Relaxed point defects in NbPd2 (Immm)

Each is one defect in a periodic cell, named by the atoms that it adds and removes. Nearby atoms may have rearranged, and its site needn't be the most stable one. Unless it was free, the lattice is the bulk crystal's, which may come from another functional.

One Pd vacancy (Nb16Pd31), relaxed in r2SCAN:
47
Lattice="-5.6547 7.86 0 -5.6547 -7.86 0 5.6547 0 8.4104" pbc="T T T"
Nb -5.655 -3.924 0.002
Nb -2.827 -3.93 0.009
Nb 0 0 0.004
Nb -5.655 3.924 0.002
Nb -2.827 3.93 0.009
Pd -4.267 -5.947 1.427
Pd -7.072 -1.959 1.399
Pd -4.237 -1.959 1.399
Pd -1.388 -1.913 1.427
Pd -1.388 1.913 1.427
Pd -7.072 1.959 1.399
Pd -4.237 1.959 1.399
Pd -4.267 5.947 1.427
Pd -5.655 -3.933 2.789
Pd -2.827 -3.93 2.793
Pd -8.503 0 2.808
Pd -5.655 0 2.812
Pd -2.806 0 2.808
Pd -5.655 3.933 2.789
Pd -2.827 3.93 2.793
Nb -4.239 -5.914 4.176
Nb -7.067 -1.966 4.205
Nb -4.243 -1.966 4.205
Nb -1.416 -1.946 4.176
Nb -1.416 1.946 4.176
Nb -7.067 1.966 4.205
Nb -4.243 1.966 4.205
Nb -4.239 5.914 4.176
Pd 0 0 5.523
Pd -2.827 -3.93 5.589
Pd 0 -3.914 5.589
Pd -5.655 0 5.629
Pd -2.824 0 5.596
Pd 2.824 0 5.596
Pd -2.827 3.93 5.589
Pd 0 3.914 5.589
Pd -1.413 -5.887 7.014
Pd -4.241 -1.973 7.014
Pd -1.412 -1.962 7.003
Pd 1.412 -1.962 7.003
Pd -4.241 1.973 7.014
Pd -1.412 1.962 7.003
Pd 1.412 1.962 7.003
Pd -1.413 5.887 7.014
Nb -2.832 0 8.405
Nb 0 0 8.4
Nb 2.832 0 8.405
